Relaxed point defects in MgZn4Se5 (I-4)

Each is one defect in a periodic cell, named by the atoms that it adds and removes. Nearby atoms may have rearranged, and its site needn't be the most stable one. Unless it was free, the lattice is the bulk crystal's, which may come from another functional.

Mn in place of one Mg atom (Mg4MnSe25Zn20, charge +3, atomic moments summing to 3.8 μB), loosely relaxed in r2SCAN:
50
Lattice="0 9.0432 -5.7261 9.0432 0 -5.7261 -4.5216 -4.5216 -8.5891" pbc="T T T"
Mn 4.52 4.518 -20.032
Zn 1.764 3.669 -17.179
Se 4.511 0.046 -15.785
Se 2.683 5.47 -15.824
Se 0.956 1.887 -15.72
Zn 2.743 0.949 -14.3
Zn -0.864 2.731 -14.297
Mg 4.518 4.507 -14.306
Se 1.888 -0.916 -12.965
Se -1.846 0.929 -12.984
Se 5.465 -2.676 -12.924
Se 0.023 4.528 -12.902
Se 3.571 2.682 -12.792
Se 5.436 6.355 -12.789
Zn 3.612 -1.781 -11.462
Mg 0.015 0.012 -11.467
Zn -3.569 1.796 -11.497
Zn 5.424 1.784 -11.454
Zn 7.234 5.348 -11.453
Zn -1.765 5.391 -11.459
Zn 1.781 3.647 -11.394
Zn 3.589 7.257 -11.43
Se -2.671 3.588 -10.107
Se -0.929 -1.84 -9.974
Se 4.561 -0.02 -10.028
Se 0.951 1.859 -9.968
Se 6.381 3.548 -10.045
Se 2.638 5.497 -10.03
Se 8.097 7.207 -10.045
Zn 0.913 -2.729 -8.607
Zn 6.291 -0.975 -8.552
Zn -2.72 -0.838 -8.635
Zn 2.74 0.877 -8.597
Zn -0.908 2.711 -8.62
Zn 8.176 2.748 -8.577
Mg 4.513 4.521 -8.569
Zn 0.831 6.279 -8.576
Se 1.863 -0.946 -7.235
Se -1.871 0.947 -7.228
Se 7.225 0.895 -7.161
Se -0.013 4.479 -7.162
Se 1.797 8.126 -7.172
Se 3.605 2.625 -7.11
Mg -0.008 -0.014 -5.742
Zn 5.409 1.794 -5.668
Zn 1.802 3.588 -5.729
Se -0.975 -1.866 -4.257
Se 4.475 0.001 -4.274
Se 0.928 1.845 -4.246
Zn 2.711 0.95 -2.827

Mn in place of one Mg atom (Mg4MnSe25Zn20, charge +1, atomic moments summing to 3.8 μB), relaxed in r2SCAN:
50
Lattice="0 9.0432 -5.7261 9.0432 0 -5.7261 -4.5216 -4.5216 -8.5891" pbc="T T T"
Zn 1.764 3.632 -17.152
Se 4.508 0.017 -15.76
Se 2.67 5.46 -15.801
Se 0.919 1.873 -15.68
Zn 2.739 0.921 -14.298
Zn -0.915 2.768 -14.301
Mg 4.519 4.506 -14.31
Se 1.872 -0.938 -12.952
Se -1.86 0.948 -12.964
Se 5.447 -2.689 -12.864
Se 0.006 4.535 -12.891
Se 3.572 2.674 -12.805
Se 5.459 6.36 -12.818
Mg 0.006 0.011 -11.468
Zn -3.61 1.79 -11.468
Zn 5.423 1.785 -11.46
Zn -1.784 5.397 -11.454
Zn 3.619 7.246 -11.457
Zn 3.617 -1.795 -11.448
Zn 1.775 3.63 -11.423
Zn 7.259 5.416 -11.442
Se -2.665 3.575 -10.082
Se 6.378 3.579 -10.063
Se 2.656 5.477 -10.052
Se -0.939 -1.837 -9.976
Se 4.541 -0.014 -10.024
Se 0.942 1.854 -9.966
Se 8.095 7.219 -9.979
Zn 0.899 -2.727 -8.61
Zn -2.736 -0.889 -8.597
Zn 6.305 -0.946 -8.586
Zn 2.736 0.883 -8.596
Zn -0.894 2.724 -8.594
Zn 8.163 2.746 -8.599
Mg 4.52 4.522 -8.577
Zn 0.858 6.298 -8.599
Se 1.862 -0.945 -7.222
Se -1.866 0.937 -7.216
Se 7.218 0.907 -7.211
Se 0.002 4.509 -7.154
Se 1.809 8.138 -7.228
Se 3.618 2.633 -7.111
Mg -0.002 -0.004 -5.74
Zn 5.43 1.766 -5.694
Zn 1.811 3.612 -5.742
Mn -0.005 9.035 -5.733
Se -0.957 -1.868 -4.266
Se 4.51 -0.016 -4.286
Se 0.944 1.863 -4.256
Zn 2.741 0.934 -2.863

Mn in place of one Mg atom (Mg4MnSe25Zn20, charge -1, atomic moments summing to 3.9 μB), loosely relaxed in r2SCAN:
50
Lattice="0 9.0432 -5.7261 9.0432 0 -5.7261 -4.5216 -4.5216 -8.5891" pbc="T T T"
Zn 1.796 3.619 -17.19
Se 2.662 5.46 -15.796
Se 4.518 0.002 -15.744
Se 0.932 1.861 -15.707
Zn 2.724 0.894 -14.318
Zn -0.915 2.741 -14.336
Mg 4.516 4.515 -14.318
Se 5.444 -2.686 -12.851
Se 1.855 -0.937 -12.934
Se -1.854 0.939 -12.946
Se 0.003 4.519 -12.894
Se 3.573 2.662 -12.834
Se 5.456 6.373 -12.835
Zn 3.638 -1.786 -11.453
Mg -0.007 -0.001 -11.461
Zn -3.62 1.788 -11.457
Zn 5.42 1.794 -11.459
Zn -1.795 5.42 -11.469
Zn 3.627 7.249 -11.455
Zn 1.777 3.616 -11.45
Zn 7.255 5.424 -11.441
Se -2.663 3.591 -10.071
Se 6.38 3.586 -10.068
Se 2.667 5.454 -10.078
Se -0.945 -1.847 -9.971
Se 4.531 0.007 -10.015
Se 0.934 1.852 -9.969
Se 8.118 7.194 -9.977
Zn 0.892 -2.73 -8.602
Zn -2.745 -0.9 -8.575
Zn 6.316 -0.901 -8.581
Zn 2.735 0.897 -8.59
Zn -0.895 2.739 -8.586
Zn 8.142 2.721 -8.579
Mg 4.52 4.516 -8.595
Zn 0.912 6.321 -8.586
Se 1.854 -0.938 -7.212
Se -1.855 0.939 -7.205
Se 7.193 0.927 -7.195
Se 0.004 4.523 -7.154
Se 1.841 8.13 -7.207
Se 3.586 2.658 -7.114
Mg -0.006 -0.007 -5.726
Zn 5.423 1.783 -5.729
Zn 1.79 3.614 -5.726
Mn -0.002 9.035 -5.731
Se 4.517 -0.009 -4.295
Se -0.941 -1.865 -4.248
Se 0.938 1.852 -4.248
Zn 2.734 0.902 -2.862

Mn in place of one Mg atom (Mg4MnSe25Zn20, charge -3, atomic moments summing to 3.7 μB), relaxed in r2SCAN:
50
Lattice="0 9.0432 -5.7261 9.0432 0 -5.7261 -4.5216 -4.5216 -8.5891" pbc="T T T"
Mn 4.52 4.511 -20.024
Zn 1.803 3.613 -17.201
Se 2.664 5.455 -15.794
Se 4.523 -0.012 -15.737
Se 0.934 1.853 -15.718
Zn -0.926 2.749 -14.36
Zn 2.723 0.886 -14.331
Mg 4.518 4.522 -14.323
Se 5.435 -2.712 -12.864
Se 1.858 -0.93 -12.92
Se -1.861 0.939 -12.932
Se -0.001 4.522 -12.888
Se 5.448 6.383 -12.852
Se 3.582 2.664 -12.844
Zn 3.665 -1.795 -11.459
Mg -0.011 -0.006 -11.465
Zn -3.657 1.79 -11.457
Zn 1.78 3.617 -11.458
Zn -1.812 5.431 -11.481
Zn 5.426 1.803 -11.446
Zn 7.255 5.441 -11.432
Zn 3.629 7.253 -11.447
Se -2.666 3.596 -10.07
Se 6.379 3.587 -10.054
Se 2.671 5.446 -10.07
Se -0.94 -1.856 -9.986
Se 4.536 0.009 -10.009
Se 0.926 1.851 -9.981
Se 8.119 7.217 -9.993
Zn 0.891 -2.73 -8.599
Zn -2.742 -0.933 -8.557
Zn 6.339 -0.884 -8.582
Zn 2.732 0.903 -8.595
Zn 8.138 2.697 -8.56
Zn -0.894 2.751 -8.584
Mg 4.519 4.508 -8.589
Zn 0.92 6.341 -8.576
Se 1.85 -0.927 -7.204
Se -1.853 0.946 -7.209
Se 7.236 0.898 -7.178
Se 0.003 4.533 -7.16
Se 1.807 8.147 -7.182
Se 3.584 2.659 -7.108
Zn 5.455 1.768 -5.753
Mg -0.013 0.001 -5.728
Zn 1.782 3.622 -5.73
Se -0.933 -1.865 -4.263
Se 4.512 -0.002 -4.286
Se 0.93 1.854 -4.256
Zn 2.716 0.879 -2.856

Mn in place of one Mg atom (Mg4MnSe25Zn20, charge -2, atomic moments summing to 4.5 μB), loosely relaxed in r2SCAN:
50
Lattice="0 9.0432 -5.7261 9.0432 0 -5.7261 -4.5216 -4.5216 -8.5891" pbc="T T T"
Zn 1.798 3.618 -17.192
Se 2.663 5.455 -15.791
Se 4.522 0.001 -15.739
Se 0.926 1.86 -15.713
Zn 2.72 0.892 -14.327
Zn -0.916 2.739 -14.335
Mg 4.516 4.513 -14.317
Se 5.436 -2.691 -12.858
Se 1.856 -0.932 -12.927
Se -1.856 0.934 -12.939
Se 0.001 4.518 -12.89
Se 3.577 2.657 -12.84
Se 5.452 6.373 -12.841
Mg -0.007 -0.001 -11.46
Zn -3.627 1.792 -11.453
Zn 5.424 1.799 -11.455
Zn 1.781 3.615 -11.455
Zn -1.803 5.421 -11.474
Zn 3.643 -1.789 -11.449
Zn 7.253 5.425 -11.443
Zn 3.628 7.25 -11.449
Se -2.66 3.595 -10.063
Se 6.383 3.59 -10.062
Se 2.667 5.45 -10.075
Se -0.938 -1.848 -9.973
Se 4.529 0.013 -10.013
Se 0.93 1.853 -9.974
Se 8.115 7.194 -9.984
Zn 0.894 -2.733 -8.596
Zn -2.741 -0.912 -8.574
Zn 6.317 -0.908 -8.596
Zn 2.729 0.896 -8.594
Zn -0.893 2.738 -8.578
Zn 8.145 2.717 -8.571
Mg 4.518 4.516 -8.596
Zn 0.92 6.332 -8.577
Se 1.854 -0.935 -7.205
Se -1.855 0.932 -7.203
Se 7.183 0.918 -7.198
Se 0.005 4.528 -7.152
Se 1.842 8.144 -7.198
Se 3.589 2.658 -7.12
Mg -0.006 -0.006 -5.726
Zn 5.424 1.788 -5.727
Zn 1.794 3.615 -5.733
Se -0.933 -1.868 -4.256
Se 4.518 -0.005 -4.292
Se 0.935 1.855 -4.256
Zn 2.733 0.907 -2.865
Mn -0.004 -0.005 -0.009

Mn in place of one Mg atom (Mg4MnSe25Zn20, atomic moments summing to 4.5 μB), loosely relaxed in r2SCAN:
50
Lattice="0 9.0432 -5.7261 9.0432 0 -5.7261 -4.5216 -4.5216 -8.5891" pbc="T T T"
Zn 1.783 3.62 -17.173
Se 4.518 0.013 -15.756
Se 2.666 5.458 -15.799
Se 0.942 1.855 -15.693
Zn 2.74 0.905 -14.304
Zn -0.904 2.739 -14.331
Mg 4.519 4.515 -14.313
Se 1.857 -0.934 -12.939
Se -1.849 0.938 -12.95
Se 0.002 4.521 -12.896
Se 5.455 -2.667 -12.834
Se 3.574 2.67 -12.819
Se 5.459 6.372 -12.823
Zn 3.618 -1.79 -11.452
Mg -0.002 -0.001 -11.457
Zn -3.611 1.789 -11.471
Zn 5.421 1.788 -11.462
Zn -1.787 5.404 -11.459
Zn 3.627 7.254 -11.45
Zn 1.771 3.62 -11.443
Zn 7.259 5.421 -11.442
Se -2.665 3.579 -10.074
Se 6.377 3.582 -10.073
Se 2.664 5.46 -10.073
Se -0.948 -1.847 -9.964
Se 4.525 0 -10.024
Se 0.94 1.851 -9.966
Se 8.104 7.191 -9.966
Zn 0.897 -2.731 -8.605
Zn -2.749 -0.89 -8.585
Zn 6.299 -0.913 -8.585
Zn 2.736 0.895 -8.586
Zn -0.893 2.731 -8.594
Zn 8.153 2.741 -8.593
Mg 4.521 4.52 -8.589
Zn 0.886 6.298 -8.604
Se 1.859 -0.942 -7.215
Se -1.857 0.942 -7.211
Se 7.186 0.939 -7.215
Se -0.001 4.515 -7.155
Se 1.845 8.107 -7.224
Se 3.586 2.66 -7.109
Mg -0.003 -0.006 -5.73
Mn 9.038 -0.003 -5.73
Zn 5.42 1.787 -5.728
Zn 1.791 3.615 -5.728
Se -0.953 -1.864 -4.251
Se 4.522 -0.002 -4.293
Se 0.941 1.855 -4.244
Zn 2.741 0.908 -2.859

Mn in place of one Mg atom (Mg4MnSe25Zn20, charge +2, atomic moments summing to 3.1 μB), relaxed in r2SCAN:
50
Lattice="0 9.0432 -5.7261 9.0432 0 -5.7261 -4.5216 -4.5216 -8.5891" pbc="T T T"
Zn 1.772 3.657 -17.184
Se 4.513 0.049 -15.777
Se 2.684 5.463 -15.827
Se 0.946 1.89 -15.704
Zn 2.74 0.939 -14.301
Zn -0.875 2.741 -14.291
Mg 4.518 4.507 -14.311
Se 1.886 -0.924 -12.957
Se -1.851 0.924 -12.98
Se 5.456 -2.687 -12.926
Se 0.016 4.54 -12.895
Se 3.582 2.675 -12.796
Se 5.442 6.356 -12.794
Zn 3.62 -1.799 -11.475
Mg 0.018 0.013 -11.467
Zn -3.579 1.8 -11.503
Zn 5.427 1.775 -11.455
Zn -1.776 5.401 -11.466
Zn 1.781 3.638 -11.412
Zn 7.235 5.371 -11.441
Zn 3.587 7.248 -11.447
Se -2.672 3.587 -10.105
Se -0.926 -1.846 -9.983
Se 4.546 -0.028 -10.025
Se 0.947 1.86 -9.963
Se 6.383 3.552 -10.039
Se 2.64 5.484 -10.031
Se 8.109 7.222 -10.04
Zn 0.913 -2.725 -8.614
Zn 6.289 -0.959 -8.554
Zn -2.72 -0.858 -8.642
Zn 2.735 0.878 -8.594
Zn -0.906 2.721 -8.614
Zn 8.168 2.741 -8.566
Mg 4.517 4.524 -8.567
Zn 0.843 6.296 -8.569
Se 1.858 -0.944 -7.223
Se -1.869 0.938 -7.232
Se 7.214 0.9 -7.154
Se 1.81 8.131 -7.167
Se 3.603 2.633 -7.108
Se -0.015 4.501 -7.15
Mg -0.007 -0.006 -5.74
Zn 5.401 1.797 -5.675
Zn 1.792 3.588 -5.735
Mn -0.002 9.04 -5.728
Se 4.498 -0.005 -4.283
Se -0.968 -1.866 -4.247
Se 0.929 1.848 -4.234
Zn 2.727 0.931 -2.846
